Relaxed structures: R-3m B6O(10-11) on Fddd RuGa2(111)

3 cells of B6O(10-11) on 3 of RuGa2(111), with [01-1-1] along [10-1]; the film is strained by +0.1% and −4.0% in the plane and +0.5% along its normal. The learned potential PET-MAD placed the film on the substrate, for up to three pairs of terminations. DFT then relaxed up to 6 Å on each side of the interface, with the rest of the substrate held and the rest of the film rigid, and the same atoms of each slab alone.

The interface (144 B, 72 Ga, 24 O and 36 Ru atoms), relaxed in r2SCAN+rVV10:
276
Lattice="1.1793 4.7906 0 -12.9534 4.7906 0 0 0 53.76" pbc="T T F"
Ga -7.043 3.112 7.366
Ga -2.332 3.112 7.366
Ga -10.574 7.903 7.366
Ga -0.856 0.529 7.96
Ga -9.099 5.319 7.96
Ga -4.388 5.319 7.96
Ru -4.692 2.869 8.396
Ru 0.018 2.869 8.396
Ru -8.224 7.659 8.396
Ru -11.749 4.737 9.435
Ru -7.038 4.737 9.435
Ru -2.327 4.737 9.435
Ga -2.317 2.149 9.68
Ga -10.559 6.939 9.68
Ga -5.848 6.939 9.68
Ga -9.406 4.219 10.515
Ga -4.695 4.219 10.515
Ga 0.016 4.219 10.515
Ga 0.054 1.66 10.87
Ga -8.189 6.45 10.87
Ga -3.478 6.45 10.87
Ga -7.028 3.616 11.788
Ga -2.317 3.616 11.788
Ga -10.559 8.407 11.788
Ru -2.329 1.074 12.128
Ru -10.571 5.865 12.128
Ru -5.861 5.865 12.128
Ru -4.698 3.034 13.017
Ru 0.013 3.034 13.017
Ru -8.229 7.825 13.017
Ga -0.006 0.498 13.316
Ga -8.248 5.289 13.316
Ga -3.537 5.289 13.316
Ga -2.361 2.459 14.239
Ga -10.604 7.249 14.239
Ga -5.893 7.249 14.239
Ga -10.569 4.7 14.565
Ga -5.859 4.701 14.565
Ga -1.148 4.7 14.565
Ga -4.683 1.871 15.488
Ga 0.028 1.871 15.488
Ga -8.214 6.661 15.488
Ru -8.233 4.125 15.787
Ru -3.522 4.125 15.787
Ru -11.764 8.916 15.787
Ru -2.346 1.295 16.71
Ru -10.588 6.086 16.71
Ru -5.877 6.086 16.71
Ga -5.896 3.55 17.009
Ga -1.185 3.55 17.009
Ga -9.428 8.341 17.009
Ga -0.009 0.72 17.932
Ga -8.252 5.511 17.932
Ga -3.541 5.511 17.932
Ga -3.506 2.962 18.258
Ga -11.749 7.752 18.258
Ga -7.038 7.752 18.258
Ga -10.573 4.922 19.181
Ga -5.862 4.922 19.181
Ga -1.151 4.922 19.181
Ru -5.881 2.386 19.48
Ru -1.17 2.386 19.48
Ru -9.412 7.177 19.48
Ru -8.236 4.347 20.403
Ru -3.525 4.347 20.403
Ru -11.768 9.138 20.403
Ga -3.544 1.811 20.701
Ga -11.786 6.602 20.701
Ga -7.075 6.602 20.701
Ga -5.899 3.772 21.625
Ga -1.188 3.772 21.625
Ga -9.431 8.562 21.625
Ga -1.154 1.223 21.951
Ga -9.397 6.013 21.951
Ga -4.686 6.013 21.951
Ga -8.221 3.183 22.874
Ga -3.51 3.183 22.874
Ga -11.752 7.974 22.874
Ru -11.771 5.438 23.172
Ru -7.06 5.438 23.172
Ru -2.349 5.438 23.172
Ru -1.151 2.612 24.048
Ru -5.883 2.61 24.064
Ru -9.407 7.432 24.082
Ga -9.452 4.931 24.438
Ga -4.698 4.861 24.372
Ga -0.012 4.914 24.456
Ga -3.482 1.94 25.33
Ga -11.798 6.793 25.314
Ga -7.088 6.867 25.31
Ga -7.032 4.339 25.539
Ga -2.315 4.143 25.669
Ga -10.601 9.062 25.687
Ga -4.595 6.26 26.517
Ru 0.017 3.646 26.734
Ru -4.704 3.711 26.708
Ga -9.396 6.387 26.741
Ru -9.401 3.844 26.785
Ga -1.164 1.341 26.948
Ru -6.899 5.742 27.667
Ru -2.495 5.417 27.79
Ga -7.097 3.235 27.929
Ru -11.684 5.875 28.026
Ga -2.836 2.898 28.292
Ga -10.463 8.191 28.255
Ga -4.877 5.132 28.912
Ga -0.216 3.182 29.034
Ga -8.883 4.891 28.991
O -9.263 6.511 30.147
O -5.323 3.42 30.16
O -0.226 4.861 30.154
B -6.447 6.518 30.22
B -2.481 3.34 30.349
B -8.186 3.417 30.338
B -11.566 4.941 30.257
B -3.068 4.998 30.297
B -12.112 6.546 30.301
B -6.53 3.027 30.846
B -0.235 0.497 30.88
B -4.125 3.7 30.902
B -1.45 4.623 30.89
B -10.471 6.186 30.881
B -8.06 6.91 30.86
B -0.182 2.041 31.741
B -10.525 4.644 31.723
B -4.079 5.264 31.747
B -7.082 5.739 31.729
B -2.417 5.787 31.747
B -5.412 6.263 31.707
B -11.443 7.351 31.73
B -11.014 8.913 31.725
B -3.151 2.546 31.779
B -1.493 3.064 31.774
B -9.196 3.643 31.756
B -7.515 4.173 31.759
B -0.198 0.501 32.631
B -6.552 2.976 32.615
B -4.116 3.721 32.643
B -1.453 4.583 32.634
B -10.477 6.155 32.623
B -8.038 6.895 32.627
B -2.5 3.304 33.212
B -8.165 3.376 33.168
B -11.526 4.878 33.183
B -3.06 4.989 33.167
B -6.412 6.484 33.183
B -12.092 6.566 33.157
O -5.344 3.361 33.395
O -0.24 4.955 33.401
O -9.271 6.546 33.394
O -8.38 4.047 34.469
O -3.276 5.644 34.469
O -12.304 7.241 34.469
B -1.633 0.844 34.697
B -2.201 2.523 34.659
B -5.558 4.037 34.697
B -6.125 5.716 34.659
B -9.483 7.231 34.697
B -10.05 8.91 34.659
B -3.249 1.248 35.242
B -0.58 2.106 35.235
B -9.609 3.703 35.235
B -7.174 4.442 35.242
B -4.505 5.3 35.235
B -11.098 7.636 35.242
B -0.605 0.572 36.121
B -3.214 2.757 36.112
B -6.208 3.248 36.124
B -1.535 3.279 36.112
B -4.53 3.766 36.121
B -1.104 4.845 36.124
B -10.564 4.876 36.112
B -7.139 5.951 36.112
B -10.132 6.441 36.124
B -5.46 6.473 36.112
B -8.454 6.959 36.121
B -11.063 9.145 36.112
B -3.243 1.223 37.002
B -0.573 2.08 36.992
B -9.602 3.677 36.992
B -7.167 4.416 37.002
B -4.498 5.274 36.992
B -11.092 7.61 37.002
B -2.189 2.486 37.539
B -6.114 5.68 37.539
B -10.039 8.874 37.539
B -1.616 0.806 37.572
B -5.54 4 37.572
B -9.465 7.193 37.572
O -8.395 4.07 37.766
O -3.291 5.667 37.766
O -12.32 7.264 37.766
O -2.421 3.16 38.843
O -11.45 4.757 38.843
O -6.346 6.354 38.843
B -5.271 3.232 39.033
B -0.167 4.829 39.033
B -9.196 6.426 39.033
B 0.4 3.15 39.071
B -8.629 4.747 39.071
B -3.525 6.344 39.071
B -3.651 2.815 39.609
B -1.215 3.555 39.616
B -10.244 5.151 39.616
B -7.576 6.009 39.609
B -5.14 6.748 39.616
B -11.5 9.203 39.609
B -0.681 0.794 40.486
B -0.249 2.361 40.498
B -6.285 3.467 40.486
B -9.278 3.957 40.498
B -4.606 3.988 40.486
B -7.6 4.475 40.495
B -1.18 5.064 40.486
B -4.174 5.554 40.498
B -2.496 6.072 40.495
B -10.209 6.661 40.486
B -8.531 7.182 40.486
B -11.525 7.669 40.495
B -3.643 2.789 41.366
B -1.209 3.529 41.376
B -10.238 5.126 41.376
B -7.568 5.983 41.366
B -5.134 6.723 41.376
B -11.493 9.177 41.366
B 0.418 3.112 41.946
B -5.26 3.196 41.913
B -8.611 4.709 41.946
B -0.156 4.793 41.913
B -3.507 6.306 41.946
B -9.184 6.389 41.913
O -2.437 3.183 42.14
O -11.465 4.779 42.14
O -6.362 6.376 42.14
O -1.556 0.689 43.198
O -5.481 3.883 43.198
O -9.405 7.077 43.198
B -8.324 3.938 43.408
B -2.659 3.872 43.441
B -11.688 5.469 43.441
B -3.22 5.535 43.408
B -12.249 7.132 43.408
B -6.584 7.066 43.441
B -0.354 1.079 43.972
B -6.699 3.53 43.968
B -4.278 4.273 43.972
B -1.595 5.127 43.968
B -10.624 6.724 43.968
B -8.203 7.467 43.972
B -3.733 1.509 44.842
B -3.315 3.066 44.848
B -12.344 4.663 44.848
B -7.658 4.703 44.842
B -7.24 6.26 44.848
B -11.583 7.896 44.842
B -0.317 2.59 44.85
B -1.623 3.582 44.853
B -9.346 4.187 44.85
B -10.652 5.179 44.853
B -4.242 5.784 44.85
B -5.548 6.775 44.853
B -0.419 1.042 45.755
B -6.624 3.542 45.75
B -4.344 4.236 45.755
B -1.52 5.139 45.75
B -10.548 6.735 45.75
B -8.268 7.43 45.755
B -8.292 3.855 46.174
B -2.682 3.931 46.158
B -11.711 5.528 46.158
B -3.188 5.452 46.174
B -12.217 7.049 46.174
B -6.607 7.125 46.158
O -1.56 0.688 46.474
O -5.484 3.882 46.474
O -9.409 7.075 46.474

The strained slab of R-3m B6O(10-11) alone (144 B and 24 O atoms), relaxed in r2SCAN+rVV10:
168
Lattice="1.1793 4.7906 0 -12.9534 4.7906 0 0 0 30.24" pbc="T T F"
O -5.321 3.394 6.917
O -0.217 4.991 6.917
O -9.246 6.588 6.916
B -2.519 3.434 7.25
B -11.547 5.031 7.25
B -6.444 6.627 7.249
B -8.129 3.36 7.252
B -3.025 4.957 7.252
B -12.053 6.553 7.252
B -6.464 3.052 7.648
B -1.36 4.649 7.648
B -10.389 6.246 7.648
B -0.26 0.554 7.652
B -4.184 3.748 7.652
B -8.109 6.942 7.652
B -0.153 2.09 8.554
B -3.157 2.593 8.565
B -1.466 3.111 8.562
B -9.182 3.687 8.554
B -7.49 4.207 8.551
B -10.494 4.708 8.562
B -4.078 5.284 8.554
B -7.082 5.786 8.565
B -2.386 5.804 8.551
B -5.39 6.304 8.562
B -11.414 7.4 8.551
B -11.006 8.98 8.565
B -0.196 0.558 9.443
B -6.52 3.021 9.436
B -4.121 3.751 9.443
B -1.415 4.618 9.436
B -10.444 6.215 9.436
B -8.045 6.945 9.443
B -2.479 3.337 10.001
B -8.152 3.425 9.976
B -11.507 4.933 10.001
B -3.048 5.022 9.976
B -6.403 6.53 10.001
B -12.077 6.619 9.976
O -5.328 3.4 10.226
O -0.224 4.997 10.226
O -9.252 6.594 10.226
O -8.368 4.094 11.285
O -3.264 5.691 11.285
O -12.293 7.288 11.285
B -1.622 0.89 11.513
B -2.189 2.569 11.475
B -5.547 4.084 11.513
B -11.218 4.166 11.475
B -6.114 5.763 11.475
B -9.471 7.278 11.513
B -3.238 1.295 12.058
B -0.569 2.153 12.051
B -9.598 3.749 12.051
B -7.162 4.489 12.058
B -4.494 5.346 12.051
B -11.087 7.682 12.058
B -0.594 0.619 12.937
B -3.203 2.804 12.928
B -6.196 3.295 12.94
B -1.524 3.325 12.928
B -4.518 3.812 12.937
B -10.553 4.922 12.928
B -1.092 4.891 12.94
B -7.127 5.998 12.928
B -10.121 6.488 12.94
B -5.449 6.519 12.928
B -8.443 7.006 12.937
B -11.052 9.192 12.928
B -3.231 1.269 13.818
B -0.562 2.126 13.808
B -9.59 3.723 13.808
B -7.156 4.463 13.818
B -4.486 5.32 13.808
B -11.081 7.657 13.818
B -1.604 0.853 14.388
B -2.178 2.533 14.355
B -5.529 4.046 14.388
B -6.103 5.727 14.355
B -9.454 7.24 14.388
B -10.027 8.92 14.355
O -8.384 4.117 14.582
O -3.28 5.714 14.582
O -12.308 7.31 14.582
O -2.41 3.207 15.659
O -11.439 4.803 15.659
O -6.335 6.4 15.659
B -5.26 3.279 15.849
B -0.156 4.876 15.849
B -9.185 6.473 15.849
B 0.411 3.197 15.887
B -8.617 4.793 15.887
B -3.513 6.39 15.887
B -3.64 2.862 16.425
B -1.204 3.601 16.431
B -10.233 5.198 16.431
B -7.564 6.056 16.425
B -5.129 6.795 16.431
B -11.489 9.25 16.425
B -0.67 0.841 17.302
B -0.238 2.407 17.314
B -6.273 3.514 17.302
B -9.267 4.004 17.314
B -4.595 4.035 17.302
B -7.589 4.522 17.311
B -1.169 5.111 17.302
B -4.163 5.601 17.314
B -2.485 6.119 17.311
B -10.198 6.707 17.302
B -8.519 7.229 17.302
B -11.514 7.716 17.311
B -3.632 2.836 18.182
B -1.198 3.576 18.192
B -10.226 5.173 18.192
B -7.557 6.03 18.182
B -5.122 6.769 18.192
B -11.482 9.223 18.182
B -5.248 3.243 18.729
B -0.144 4.839 18.729
B -9.173 6.436 18.729
B 0.429 3.159 18.762
B -8.6 4.756 18.762
B -3.496 6.353 18.762
O -2.425 3.229 18.956
O -11.454 4.826 18.956
O -6.35 6.423 18.956
O -1.545 0.736 20.014
O -5.469 3.93 20.014
O -9.394 7.123 20.014
B -8.313 3.985 20.224
B -3.209 5.582 20.224
B -12.238 7.179 20.224
B -2.648 3.919 20.257
B -11.677 5.516 20.257
B -6.573 7.112 20.257
B -0.343 1.126 20.788
B -6.688 3.577 20.784
B -4.267 4.32 20.788
B -1.584 5.174 20.784
B -10.613 6.771 20.784
B -8.192 7.514 20.788
B -3.722 1.556 21.658
B -0.306 2.636 21.666
B -3.304 3.113 21.664
B -1.612 3.628 21.669
B -9.335 4.233 21.666
B -12.332 4.71 21.664
B -7.647 4.749 21.658
B -10.64 5.225 21.669
B -4.231 5.83 21.666
B -7.228 6.306 21.664
B -5.536 6.822 21.669
B -11.571 7.943 21.658
B -0.408 1.089 22.571
B -6.612 3.588 22.566
B -4.332 4.282 22.571
B -1.508 5.185 22.566
B -10.537 6.782 22.566
B -8.257 7.476 22.571
B -8.281 3.902 22.99
B -2.671 3.977 22.973
B -3.177 5.499 22.99
B -11.699 5.574 22.973
B -12.205 7.096 22.99
B -6.596 7.171 22.973
O -1.548 0.735 23.29
O -5.473 3.928 23.29
O -9.398 7.122 23.29
